Relaxed structures from a DFT study of Sc in place of Al paired with O in place of N at the 180° domain wall on (10-10) in wurtzite AlN

They can include metastable forms and reference structures, such as a clean host or a free molecule. Learned potentials proposed many of the starting structures, and made any amorphous part.

The defect with the wall at one place (Al215N215OSc, charge +1), relaxed in r2SCAN+rVV10:
432
Lattice="14.9181 0 0 0 12.4148 0 -0.0006 1.5534 24.2525" pbc="T T T"
N 2.725 2.243 0.942
Al 4.646 2.243 0.945
N 7.697 2.243 0.943
Al 9.617 2.243 0.947
N 12.669 2.243 0.943
Al 14.589 2.244 0.944
N 2.726 5.346 0.941
Al 4.646 5.346 0.945
N 7.698 5.346 0.943
Al 9.617 5.346 0.947
N 12.669 5.346 0.943
Al 14.589 5.346 0.944
N 2.725 8.449 0.941
Al 4.646 8.449 0.945
N 7.697 8.45 0.943
Al 9.617 8.45 0.947
N 12.669 8.449 0.943
Al 14.589 8.449 0.943
N 2.725 11.554 0.942
Al 4.646 11.554 0.945
N 7.697 11.554 0.943
Al 9.617 11.554 0.946
N 12.67 11.554 0.943
Al 14.589 11.554 0.943
N 0.255 0.691 1.811
Al 2.143 0.691 1.798
N 5.228 0.691 1.814
Al 7.116 0.691 1.802
N 10.2 0.691 1.817
Al 12.087 0.691 1.801
N 0.255 3.796 1.813
Al 2.143 3.796 1.799
N 5.228 3.795 1.815
Al 7.116 3.795 1.803
N 10.2 3.794 1.818
Al 12.087 3.795 1.803
N 0.255 6.897 1.813
Al 2.143 6.897 1.799
N 5.229 6.898 1.814
Al 7.116 6.898 1.803
N 10.2 6.898 1.818
Al 12.087 6.898 1.803
N 0.256 10.001 1.811
Al 2.143 10.001 1.798
N 5.228 10.002 1.814
Al 7.116 10.002 1.802
N 10.2 10.002 1.817
Al 12.087 10.002 1.801
N 2.734 0.692 3.6
Al 4.63 0.692 3.603
N 7.705 0.691 3.604
Al 9.599 0.691 3.607
N 12.678 0.691 3.604
Al 14.573 0.693 3.596
N 2.734 3.797 3.6
Al 4.63 3.796 3.603
N 7.706 3.795 3.605
Al 9.6 3.795 3.608
N 12.678 3.795 3.606
Al 14.573 3.798 3.601
N 2.734 6.896 3.6
Al 4.63 6.897 3.603
N 7.706 6.898 3.605
Al 9.6 6.898 3.608
N 12.678 6.898 3.606
Al 14.573 6.895 3.6
N 2.734 10.001 3.6
Al 4.63 10.001 3.603
N 7.705 10.002 3.604
Al 9.599 10.002 3.607
N 12.678 10.002 3.604
Al 14.573 10 3.596
N 0.248 2.245 4.489
Al 2.148 2.246 4.484
N 5.22 2.244 4.497
Al 7.119 2.244 4.493
N 10.191 2.242 4.502
Al 12.088 2.243 4.492
N 0.246 5.347 4.501
Al 2.147 5.347 4.492
N 5.219 5.346 4.5
Al 7.119 5.346 4.495
N 10.192 5.346 4.503
Al 12.09 5.346 4.496
N 0.248 8.448 4.489
Al 2.148 8.447 4.484
N 5.22 8.449 4.497
Al 7.119 8.449 4.493
Al 12.088 8.45 4.493
N 10.191 8.451 4.502
N 0.249 11.554 4.486
Al 2.148 11.554 4.482
N 5.219 11.554 4.496
Al 7.118 11.554 4.492
N 10.191 11.554 4.503
Al 12.087 11.554 4.489
N 2.733 2.249 6.283
Al 4.632 2.248 6.283
N 7.703 2.243 6.292
Al 9.6 2.245 6.29
N 12.678 2.241 6.293
Al 14.573 2.255 6.267
N 2.731 5.347 6.29
Al 4.63 5.347 6.287
N 7.704 5.347 6.293
Al 9.601 5.347 6.292
N 12.678 5.347 6.295
Al 14.575 5.347 6.289
N 2.733 8.444 6.283
Al 4.632 8.445 6.282
Al 9.6 8.448 6.29
Al 14.573 8.438 6.267
N 7.703 8.45 6.292
N 12.678 8.453 6.294
N 2.732 11.554 6.284
Al 4.632 11.554 6.281
N 7.701 11.554 6.291
Al 9.597 11.554 6.29
N 12.678 11.554 6.29
Al 14.572 11.554 6.26
N 0.253 0.693 7.155
Al 2.154 0.698 7.156
N 5.212 0.692 7.181
Al 7.111 0.692 7.178
N 10.188 0.691 7.193
Al 12.08 0.689 7.176
N 0.245 3.791 7.189
Al 2.145 3.797 7.18
N 5.216 3.795 7.187
Al 7.115 3.796 7.184
N 10.191 3.794 7.19
Al 12.086 3.795 7.184
N 0.245 6.902 7.189
Al 2.145 6.896 7.18
N 5.216 6.898 7.188
Al 7.115 6.897 7.184
N 10.191 6.899 7.19
Al 12.086 6.898 7.184
N 0.253 10 7.155
Al 2.154 9.995 7.156
N 5.212 10.001 7.181
Al 7.11 10.001 7.179
N 10.188 10.002 7.193
Al 12.08 10.004 7.176
Al 14.567 0.752 8.897
Al 14.567 9.942 8.897
N 2.727 0.703 8.962
Al 4.64 0.705 8.969
N 7.682 0.69 8.979
Al 9.578 0.694 8.978
N 12.696 0.675 8.983
N 2.726 3.795 8.977
Al 4.629 3.8 8.978
N 7.702 3.795 8.979
Al 9.6 3.795 8.981
N 12.679 3.789 8.982
Al 14.576 3.798 8.979
N 2.726 6.898 8.977
Al 4.629 6.894 8.978
N 7.702 6.899 8.979
Al 9.6 6.899 8.981
N 12.679 6.905 8.982
Al 14.576 6.896 8.979
N 2.727 9.991 8.962
Al 4.64 9.989 8.969
N 7.682 10.003 8.979
Al 9.578 10 8.978
N 12.697 10.018 8.983
O 0.327 11.554 9.654
Al 2.249 11.554 9.816
N 0.246 2.217 9.882
N 5.21 2.247 9.874
Al 7.105 2.248 9.869
N 10.185 2.236 9.876
Al 12.078 2.243 9.874
Al 2.15 2.251 9.874
N 0.243 5.347 9.877
Al 2.142 5.347 9.873
N 5.215 5.347 9.876
Al 7.111 5.347 9.87
N 10.189 5.347 9.875
Al 12.082 5.347 9.87
Al 2.15 8.442 9.874
N 5.21 8.447 9.874
Al 7.105 8.446 9.869
N 0.246 8.477 9.882
N 10.185 8.457 9.876
Al 12.078 8.451 9.874
N 5.178 11.554 9.877
Al 7.092 11.554 9.872
N 10.161 11.554 9.868
Al 12.036 11.554 9.861
N 2.648 11.554 11.65
N 7.695 2.242 11.663
Al 9.583 2.245 11.678
N 12.678 2.245 11.664
N 2.747 2.256 11.661
Al 4.632 2.253 11.677
Al 14.562 2.286 11.693
N 2.742 5.347 11.663
Al 4.63 5.347 11.678
N 7.708 5.347 11.663
Al 9.594 5.347 11.676
N 12.677 5.347 11.662
Al 14.563 5.347 11.678
N 2.747 8.438 11.661
Al 4.632 8.441 11.677
Al 9.583 8.449 11.678
N 12.678 8.449 11.664
Al 14.561 8.408 11.693
N 7.695 8.452 11.663
Al 4.599 11.554 11.681
N 7.691 11.554 11.662
Al 9.585 11.554 11.681
N 12.603 11.554 11.655
Sc 14.648 11.554 11.669
N 0.238 3.818 12.543
Al 2.158 3.804 12.54
N 5.209 3.797 12.544
Al 7.128 3.798 12.538
N 10.172 3.794 12.54
Al 12.088 3.799 12.537
N 0.238 6.877 12.542
Al 2.158 6.889 12.54
N 5.209 6.897 12.544
Al 7.128 6.896 12.538
N 10.172 6.9 12.54
Al 12.088 6.895 12.537
N 5.177 10.008 12.544
Al 7.114 10.004 12.536
N 10.156 9.998 12.546
Al 12.067 9.99 12.54
N 5.177 13.101 12.544
Al 7.114 13.105 12.536
N 10.156 13.111 12.546
Al 12.067 13.118 12.54
N 0.275 0.81 12.611
N 0.275 9.884 12.611
Al 2.183 9.961 12.572
Al 2.183 13.148 12.572
Al 0.334 3.799 14.428
N 2.255 3.794 14.415
Al 5.311 3.798 14.425
N 7.23 3.797 14.413
Al 10.275 3.794 14.424
N 12.197 3.795 14.41
Al 0.334 6.896 14.428
N 2.255 6.901 14.415
Al 5.311 6.896 14.425
N 7.23 6.898 14.413
Al 10.275 6.9 14.423
N 12.198 6.9 14.41
N 2.282 10.004 14.439
Al 5.302 10.001 14.431
N 7.219 10.001 14.409
Al 10.269 10.002 14.428
N 12.194 10.002 14.41
N 2.282 13.105 14.439
Al 5.302 13.108 14.43
N 7.219 13.108 14.409
Al 10.269 13.107 14.428
N 12.194 13.107 14.41
Al 0.363 9.98 14.473
Al 0.363 13.129 14.473
N 4.73 2.249 15.294
Al 7.805 2.244 15.28
N 9.693 2.244 15.291
Al 12.779 2.244 15.282
Al 2.847 2.254 15.297
N 14.669 2.256 15.31
Al 2.836 5.347 15.284
N 4.724 5.347 15.29
Al 7.81 5.347 15.282
N 9.697 5.347 15.289
Al 12.779 5.347 15.28
N 14.668 5.347 15.292
Al 2.847 8.441 15.297
N 4.73 8.446 15.294
Al 12.779 8.45 15.282
N 14.668 8.438 15.31
Al 7.805 8.45 15.28
N 9.693 8.45 15.291
Al 2.854 11.555 15.306
N 4.734 11.555 15.298
Al 7.8 11.555 15.279
N 9.689 11.555 15.29
Al 12.782 11.555 15.276
N 14.678 11.555 15.287
N 2.246 2.246 17.086
Al 5.326 2.245 17.091
N 7.219 2.243 17.078
Al 10.294 2.244 17.087
N 12.189 2.244 17.077
Al 0.349 2.251 17.102
Al 0.348 5.347 17.09
N 2.244 5.347 17.079
Al 5.323 5.347 17.088
N 7.218 5.347 17.077
Al 10.295 5.347 17.086
N 12.19 5.347 17.076
Al 0.349 8.443 17.102
N 2.246 8.448 17.086
Al 5.326 8.45 17.091
N 7.219 8.451 17.078
Al 10.294 8.45 17.087
N 12.189 8.45 17.077
Al 0.35 11.555 17.097
N 2.245 11.555 17.089
Al 5.328 11.555 17.095
N 7.22 11.555 17.078
Al 10.294 11.555 17.086
N 12.192 11.555 17.072
Al 2.834 3.798 17.979
N 4.732 3.797 17.976
Al 7.806 3.796 17.973
N 9.704 3.796 17.974
Al 12.776 3.796 17.974
N 14.675 3.8 17.982
Al 2.834 6.896 17.979
N 4.732 6.898 17.976
Al 7.806 6.899 17.973
N 9.704 6.899 17.974
Al 12.776 6.898 17.974
N 14.675 6.895 17.982
Al 2.834 10.001 17.981
N 4.732 10.002 17.976
Al 7.807 10.003 17.974
N 9.705 10.003 17.973
Al 12.776 10.002 17.972
N 14.676 10.002 17.976
Al 2.834 13.109 17.981
N 4.732 13.107 17.976
Al 7.807 13.107 17.974
N 9.705 13.106 17.974
Al 12.776 13.107 17.972
N 14.676 13.108 17.977
Al 0.346 3.798 19.775
N 2.245 3.797 19.769
Al 5.32 3.796 19.771
N 7.218 3.796 19.765
Al 10.291 3.796 19.77
N 12.189 3.796 19.766
Al 0.346 6.897 19.775
N 2.245 6.898 19.769
Al 5.32 6.899 19.771
N 7.218 6.899 19.765
Al 10.291 6.899 19.77
N 12.189 6.899 19.766
Al 0.346 10.003 19.773
N 2.244 10.002 19.769
Al 5.32 10.002 19.771
N 7.219 10.003 19.765
Al 10.292 10.003 19.769
N 12.19 10.003 19.764
Al 0.346 13.107 19.773
N 2.244 13.107 19.77
Al 5.32 13.107 19.771
N 7.218 13.107 19.765
Al 10.292 13.107 19.769
N 12.19 13.107 19.765
Al 2.837 2.245 20.658
N 4.732 2.244 20.662
Al 7.81 2.244 20.655
N 9.704 2.244 20.661
Al 12.781 2.244 20.655
N 14.676 2.244 20.662
Al 2.837 5.348 20.659
N 4.732 5.348 20.662
Al 7.81 5.348 20.656
N 9.704 5.348 20.661
Al 12.781 5.348 20.657
N 14.676 5.348 20.666
Al 2.837 8.45 20.658
N 4.732 8.451 20.662
Al 7.81 8.451 20.655
N 9.705 8.451 20.661
Al 12.781 8.451 20.655
N 14.676 8.451 20.662
Al 2.837 11.555 20.658
N 4.732 11.555 20.661
Al 7.81 11.555 20.656
N 9.705 11.555 20.661
Al 12.781 11.555 20.655
N 14.676 11.555 20.662
N 7.212 2.244 22.449
N 12.183 2.244 22.449
N 7.212 5.348 22.449
N 12.183 5.348 22.45
N 7.212 8.451 22.449
N 12.183 8.451 22.449
N 7.212 11.555 22.449
N 12.183 11.555 22.449
Al 0.35 2.244 22.46
N 2.238 2.244 22.451
Al 5.324 2.244 22.459
Al 10.296 2.244 22.459
Al 0.35 5.348 22.461
N 2.238 5.348 22.451
Al 5.325 5.348 22.46
Al 10.295 5.348 22.46
Al 0.35 8.451 22.46
N 2.238 8.451 22.45
Al 5.325 8.451 22.459
Al 10.296 8.451 22.459
Al 0.35 11.555 22.46
N 2.238 11.555 22.45
Al 5.324 11.555 22.459
Al 10.296 11.555 22.459
Al 2.823 3.796 23.316
N 4.743 3.796 23.322
Al 7.795 3.796 23.316
N 9.715 3.796 23.323
Al 12.766 3.796 23.316
N 14.686 3.796 23.322
Al 2.823 6.9 23.315
N 4.743 6.899 23.322
Al 7.795 6.9 23.316
N 9.715 6.9 23.323
Al 12.766 6.9 23.316
N 14.686 6.9 23.322
Al 2.823 10.003 23.315
N 4.742 10.003 23.322
Al 7.795 10.003 23.316
N 9.715 10.003 23.323
Al 12.766 10.003 23.315
N 14.686 10.003 23.321
Al 2.823 13.107 23.315
N 4.742 13.107 23.322
Al 7.795 13.107 23.316
N 9.715 13.107 23.323
Al 12.766 13.107 23.315
N 14.686 13.107 23.321

The defect with the wall at one place (Al215N215OSc, charge +1), relaxed in r2SCAN+rVV10:
432
Lattice="14.9181 0 0 0 12.4148 0 -0.0006 1.5534 24.2525" pbc="T T T"
N 2.726 2.243 0.941
Al 4.646 2.243 0.945
N 7.698 2.243 0.943
Al 9.617 2.243 0.947
N 12.67 2.243 0.943
Al 14.589 2.244 0.944
N 2.726 5.346 0.94
Al 4.646 5.346 0.944
N 7.698 5.346 0.943
Al 9.617 5.346 0.947
N 12.67 5.346 0.943
Al 14.589 5.346 0.944
N 2.726 8.449 0.941
Al 4.646 8.449 0.944
N 7.698 8.45 0.943
Al 9.617 8.45 0.947
N 12.67 8.449 0.943
Al 14.59 8.449 0.944
N 2.726 11.554 0.941
Al 4.646 11.554 0.944
N 7.698 11.554 0.943
Al 9.617 11.554 0.947
N 12.67 11.554 0.943
Al 14.59 11.554 0.943
N 0.256 0.691 1.811
Al 2.144 0.691 1.798
N 5.229 0.691 1.814
Al 7.116 0.691 1.802
N 10.2 0.691 1.817
Al 12.087 0.691 1.801
N 0.256 3.796 1.813
Al 2.144 3.796 1.799
N 5.229 3.795 1.814
Al 7.117 3.795 1.803
N 10.2 3.794 1.818
Al 12.087 3.795 1.803
N 0.256 6.897 1.813
Al 2.144 6.897 1.799
N 5.229 6.898 1.814
Al 7.117 6.898 1.803
N 10.2 6.898 1.818
Al 12.087 6.898 1.803
N 0.256 10.001 1.811
Al 2.144 10.001 1.798
N 5.229 10.002 1.813
Al 7.116 10.002 1.802
N 10.2 10.002 1.817
Al 12.087 10.001 1.801
N 2.735 0.692 3.6
Al 4.631 0.692 3.602
N 7.706 0.691 3.604
Al 9.6 0.691 3.607
N 12.679 0.691 3.605
Al 14.574 0.693 3.596
N 2.735 3.797 3.6
Al 4.63 3.796 3.603
N 7.707 3.795 3.605
Al 9.601 3.795 3.608
N 12.679 3.795 3.606
Al 14.573 3.798 3.601
N 2.735 6.896 3.6
Al 4.63 6.897 3.603
N 7.707 6.898 3.605
Al 9.601 6.898 3.608
N 12.679 6.898 3.606
Al 14.573 6.895 3.601
N 2.735 10 3.6
Al 4.631 10.001 3.602
N 7.706 10.002 3.604
Al 9.6 10.002 3.607
N 12.679 10.002 3.604
Al 14.574 10 3.596
N 0.249 2.245 4.489
Al 2.149 2.247 4.484
N 5.221 2.244 4.496
Al 7.12 2.244 4.493
N 10.192 2.242 4.503
Al 12.089 2.243 4.493
N 0.247 5.346 4.502
Al 2.147 5.346 4.491
N 5.22 5.346 4.499
Al 7.119 5.346 4.495
N 10.193 5.346 4.503
Al 12.09 5.346 4.497
N 0.249 8.448 4.489
Al 2.149 8.446 4.484
N 5.221 8.449 4.496
Al 7.12 8.449 4.493
Al 12.089 8.45 4.493
N 10.192 8.451 4.503
N 0.249 11.554 4.486
Al 2.149 11.554 4.481
N 5.22 11.554 4.495
Al 7.119 11.554 4.492
N 10.191 11.554 4.503
Al 12.088 11.554 4.489
N 2.734 2.249 6.282
Al 4.633 2.248 6.282
N 7.703 2.243 6.292
Al 9.6 2.245 6.29
N 12.679 2.241 6.294
Al 14.574 2.255 6.266
N 2.731 5.347 6.29
Al 4.631 5.347 6.287
N 7.705 5.347 6.293
Al 9.602 5.346 6.292
N 12.679 5.347 6.296
Al 14.575 5.347 6.29
N 2.734 8.444 6.282
Al 4.633 8.444 6.282
Al 9.6 8.448 6.29
Al 14.574 8.438 6.267
N 7.703 8.45 6.292
N 12.679 8.452 6.294
N 2.733 11.554 6.283
Al 4.633 11.554 6.28
N 7.702 11.554 6.292
Al 9.598 11.554 6.29
N 12.679 11.554 6.29
Al 14.573 11.554 6.26
N 0.254 0.694 7.154
Al 2.155 0.699 7.156
N 5.213 0.692 7.18
Al 7.112 0.692 7.179
N 10.189 0.691 7.193
Al 12.081 0.689 7.177
N 0.246 3.791 7.19
Al 2.146 3.797 7.18
N 5.216 3.795 7.187
Al 7.116 3.796 7.185
N 10.191 3.794 7.19
Al 12.087 3.795 7.186
N 0.246 6.902 7.19
Al 2.146 6.896 7.18
N 5.216 6.898 7.187
Al 7.116 6.897 7.185
N 10.191 6.899 7.19
Al 12.087 6.898 7.186
N 0.254 9.999 7.154
Al 2.155 9.995 7.156
N 5.213 10.001 7.18
Al 7.112 10.001 7.179
N 10.189 10.002 7.193
Al 12.081 10.004 7.178
Al 14.567 0.752 8.895
Al 14.566 9.941 8.895
N 2.728 0.703 8.96
Al 4.64 0.705 8.967
N 7.683 0.69 8.979
Al 9.579 0.694 8.977
N 12.697 0.675 8.984
N 2.727 3.796 8.977
Al 4.628 3.8 8.976
N 7.702 3.795 8.98
Al 9.6 3.795 8.98
N 12.68 3.789 8.983
Al 14.575 3.798 8.979
N 2.727 6.898 8.977
Al 4.628 6.894 8.976
N 7.702 6.899 8.98
Al 9.599 6.898 8.98
N 12.68 6.905 8.983
Al 14.575 6.896 8.979
N 2.728 9.99 8.96
Al 4.64 9.988 8.967
N 7.683 10.003 8.979
Al 9.579 10 8.977
N 12.697 10.018 8.984
O 0.328 11.554 9.648
Al 2.252 11.554 9.816
N 0.247 2.216 9.883
N 5.211 2.247 9.874
Al 7.108 2.248 9.875
N 10.187 2.236 9.876
Al 12.082 2.243 9.881
Al 2.154 2.251 9.877
N 0.244 5.347 9.879
Al 2.145 5.347 9.877
N 5.215 5.347 9.876
Al 7.114 5.347 9.875
N 10.19 5.347 9.876
Al 12.085 5.347 9.876
Al 2.154 8.442 9.878
N 5.21 8.447 9.874
Al 7.108 8.446 9.875
N 0.247 8.478 9.883
N 10.187 8.457 9.876
Al 12.082 8.451 9.881
N 5.178 11.554 9.877
Al 7.096 11.554 9.878
N 10.163 11.554 9.868
Al 12.04 11.554 9.868
N 7.69 2.242 11.668
Al 9.589 2.245 11.672
N 12.673 2.244 11.67
N 2.739 2.255 11.663
Al 4.635 2.252 11.671
Al 14.567 2.283 11.69
N 2.734 5.347 11.667
Al 4.633 5.347 11.673
N 7.7 5.347 11.667
Al 9.598 5.347 11.671
N 12.671 5.347 11.668
Al 14.568 5.347 11.675
N 2.739 8.439 11.663
Al 4.635 8.441 11.671
Al 9.589 8.449 11.672
N 12.673 8.45 11.67
Al 14.566 8.41 11.69
N 7.69 8.452 11.668
N 2.635 11.554 11.65
Al 4.603 11.554 11.675
N 7.688 11.554 11.666
Al 9.592 11.554 11.675
N 12.602 11.554 11.661
Sc 14.657 11.554 11.657
N 0.246 3.816 12.57
Al 2.141 3.804 12.566
N 5.217 3.797 12.568
Al 7.111 3.797 12.564
N 10.183 3.794 12.564
Al 12.075 3.799 12.565
N 0.246 6.878 12.57
Al 2.141 6.89 12.566
N 5.216 6.897 12.568
Al 7.111 6.896 12.564
N 10.183 6.9 12.564
Al 12.075 6.895 12.565
N 0.281 9.887 12.641
Al 2.16 9.959 12.592
N 5.192 10.008 12.563
Al 7.099 10.004 12.561
N 10.17 9.998 12.568
Al 12.059 9.991 12.571
Al 2.16 13.15 12.592
N 5.192 13.101 12.563
Al 7.099 13.104 12.561
N 10.17 13.111 12.568
Al 12.059 13.117 12.571
N 0.281 13.221 12.641
N 2.736 3.795 14.356
Al 4.626 3.796 14.371
N 7.709 3.796 14.354
Al 9.596 3.796 14.369
N 12.682 3.795 14.352
Al 14.571 3.8 14.377
N 2.736 6.899 14.356
Al 4.626 6.898 14.371
N 7.709 6.898 14.354
Al 9.596 6.898 14.369
N 12.682 6.899 14.352
Al 14.571 6.894 14.377
N 2.747 10.001 14.371
Al 4.631 10.001 14.38
N 7.699 10.002 14.352
Al 9.587 10.001 14.371
N 12.679 10.001 14.356
Al 14.566 9.978 14.414
N 2.747 13.108 14.371
Al 4.631 13.108 14.38
N 7.699 13.107 14.352
Al 9.587 13.108 14.371
N 12.679 13.108 14.356
Al 14.566 13.13 14.414
Al 2.155 2.249 15.24
N 5.209 2.246 15.231
Al 7.127 2.246 15.228
N 10.176 2.244 15.23
Al 12.094 2.247 15.229
N 0.235 5.347 15.237
Al 2.155 5.347 15.231
N 5.207 5.347 15.231
Al 7.127 5.347 15.227
N 10.181 5.347 15.228
Al 12.099 5.347 15.227
Al 2.154 8.445 15.24
N 5.209 8.448 15.231
Al 7.127 8.448 15.228
Al 12.094 8.447 15.229
N 10.176 8.451 15.23
N 0.234 11.554 15.232
Al 2.158 11.555 15.235
N 5.209 11.554 15.234
Al 7.127 11.554 15.229
N 10.173 11.554 15.228
Al 12.092 11.555 15.227
N 0.234 2.261 15.258
N 0.234 8.433 15.258
Al 0.338 2.25 17.131
N 2.258 2.245 17.112
Al 5.309 2.245 17.114
N 7.228 2.244 17.102
Al 10.277 2.244 17.113
N 12.198 2.245 17.102
Al 0.335 5.347 17.118
N 2.256 5.347 17.106
Al 5.308 5.347 17.112
N 7.228 5.347 17.101
Al 10.279 5.347 17.111
N 12.2 5.347 17.101
Al 0.338 8.444 17.131
N 2.258 8.45 17.112
Al 5.309 8.45 17.114
N 12.198 8.45 17.102
N 7.228 8.451 17.102
Al 10.277 8.45 17.113
Al 0.336 11.555 17.12
N 2.254 11.555 17.107
Al 5.31 11.555 17.115
N 7.23 11.555 17.103
Al 10.277 11.555 17.112
N 12.198 11.555 17.101
Al 2.84 3.797 17.973
N 4.726 3.796 17.978
Al 7.809 3.796 17.968
N 9.697 3.796 17.977
Al 12.781 3.796 17.969
N 14.668 3.799 17.987
Al 2.84 6.897 17.973
N 4.726 6.898 17.978
Al 7.809 6.898 17.968
N 9.697 6.898 17.977
Al 12.781 6.898 17.969
N 14.668 6.895 17.987
Al 2.839 10.003 17.972
N 4.726 10.003 17.977
Al 7.81 10.002 17.968
N 9.697 10.003 17.977
Al 12.78 10.002 17.968
N 14.669 10.003 17.98
Al 2.839 13.106 17.972
N 4.726 13.106 17.977
Al 7.81 13.107 17.968
N 9.697 13.107 17.977
Al 12.78 13.107 17.968
N 14.669 13.107 17.98
Al 0.349 3.797 19.781
N 2.246 3.796 19.768
Al 5.323 3.796 19.775
N 7.219 3.796 19.765
Al 10.294 3.796 19.774
N 12.19 3.796 19.766
Al 0.349 6.897 19.781
N 2.246 6.898 19.768
Al 5.323 6.899 19.775
N 7.219 6.899 19.765
Al 10.294 6.899 19.774
N 12.19 6.899 19.766
Al 0.349 10.003 19.777
N 2.245 10.003 19.767
Al 5.323 10.003 19.775
N 7.219 10.003 19.765
Al 10.294 10.003 19.774
N 12.19 10.003 19.765
Al 0.349 13.106 19.778
N 2.245 13.106 19.767
Al 5.323 13.107 19.775
N 7.219 13.107 19.765
Al 10.294 13.107 19.774
N 12.19 13.107 19.765
Al 2.836 2.244 20.655
N 4.732 2.244 20.661
Al 7.809 2.244 20.654
N 9.705 2.244 20.661
Al 12.78 2.244 20.654
N 14.677 2.244 20.663
Al 2.837 5.348 20.657
N 4.733 5.347 20.661
Al 7.809 5.347 20.654
N 9.704 5.347 20.661
Al 12.78 5.348 20.655
N 14.676 5.347 20.666
Al 2.836 8.451 20.655
N 4.732 8.451 20.661
Al 7.809 8.451 20.654
N 9.705 8.451 20.661
Al 12.78 8.451 20.654
N 14.677 8.451 20.662
Al 2.836 11.555 20.656
N 4.732 11.555 20.661
Al 7.809 11.555 20.654
N 9.705 11.555 20.661
Al 12.78 11.555 20.654
N 14.676 11.555 20.663
N 2.239 2.244 22.45
N 7.212 2.244 22.449
N 12.184 2.244 22.449
N 7.213 5.348 22.449
N 2.239 8.451 22.449
N 7.212 8.451 22.449
N 12.184 8.451 22.449
N 2.239 11.555 22.45
N 7.212 11.555 22.449
N 12.184 11.555 22.449
Al 0.351 2.244 22.461
Al 5.325 2.244 22.46
Al 10.296 2.244 22.46
Al 0.351 5.348 22.463
N 2.239 5.348 22.451
Al 5.325 5.348 22.46
Al 10.296 5.348 22.46
N 12.183 5.348 22.45
Al 0.351 8.451 22.46
Al 5.325 8.451 22.459
Al 10.296 8.451 22.46
Al 0.351 11.555 22.461
Al 5.325 11.555 22.459
Al 10.296 11.555 22.46
Al 2.823 3.796 23.315
N 4.743 3.796 23.321
Al 7.795 3.796 23.316
N 9.715 3.796 23.323
Al 12.767 3.796 23.316
N 14.687 3.796 23.322
Al 2.824 6.9 23.314
N 4.743 6.899 23.321
Al 7.796 6.899 23.316
N 9.716 6.9 23.323
Al 12.766 6.9 23.316
N 14.686 6.9 23.322
Al 2.823 10.003 23.314
N 4.743 10.003 23.321
Al 7.795 10.003 23.316
N 9.715 10.003 23.323
Al 12.767 10.003 23.315
N 14.687 10.003 23.322
Al 2.823 13.107 23.314
N 4.743 13.107 23.321
Al 7.795 13.107 23.315
N 9.715 13.107 23.323
Al 12.767 13.107 23.315
N 14.687 13.107 23.321
